Relaxed crystal structures

Li2BeSiC2 (I-42d), relaxed in r2SCAN:
{"group": "I-42d", "cell": {"a": 4.639, "c": 9.208}, "sites": [["Li", "8c", 0, 0, 0.2381], ["Be", "4a", 0, 0, 0], ["Si", "4b", 0, 0, 0.5], ["C", "8d", 0.2682, 0.25, 0.125]]}

LiAlC (F-43m), relaxed in PBE0:
{"group": "F-43m", "cell": {"a": 4.878}, "sites": [["Li", "4d", 0.75, 0.75, 0.75], ["Al", "4c", 0.25, 0.25, 0.25], ["C", "4a", 0, 0, 0]]}

LiScC (F-43m), relaxed in r2SCAN:
{"group": "F-43m", "cell": {"a": 5.307}, "sites": [["Li", "4d", 0.75, 0.75, 0.75], ["Sc", "4c", 0.25, 0.25, 0.25], ["C", "4a", 0, 0, 0]]}

LiAlC (P4/nmm), relaxed in r2SCAN:
{"group": "P4/nmm", "origin": 2, "cell": {"a": 3.626, "c": 5.171}, "sites": [["Li", "2c", 0.25, 0.25, 0.5864], ["Al", "2a", 0.75, 0.25, 0], ["C", "2c", 0.25, 0.25, 0.1799]]}

Li3ScAl2C3 (Imm2), relaxed in r2SCAN:
{"group": "Imm2", "cell": {"a": 10.721, "b": 3.554, "c": 5.049}, "sites": [["Li", "2a", 0, 0, 0.5], ["Li", "4c", 0.3247, 0, 0.4765], ["Sc", "2a", 0, 0, -0.0043], ["Al", "4c", 0.3342, 0, -0.0176], ["C", "2b", 0, 0.5, 0.2595], ["C", "4c", 0.1727, 0, 0.7287]]}

LiBC (Cmce), relaxed in r2SCAN:
{"group": "Cmce", "cell": {"a": 7.105, "b": 5.308, "c": 5.359}, "sites": [["Li", "8d", 0.1816, 0, 0], ["B", "8f", 0, 0.1389, 0.3576], ["C", "8f", 0, 0.1615, 0.6539]]}
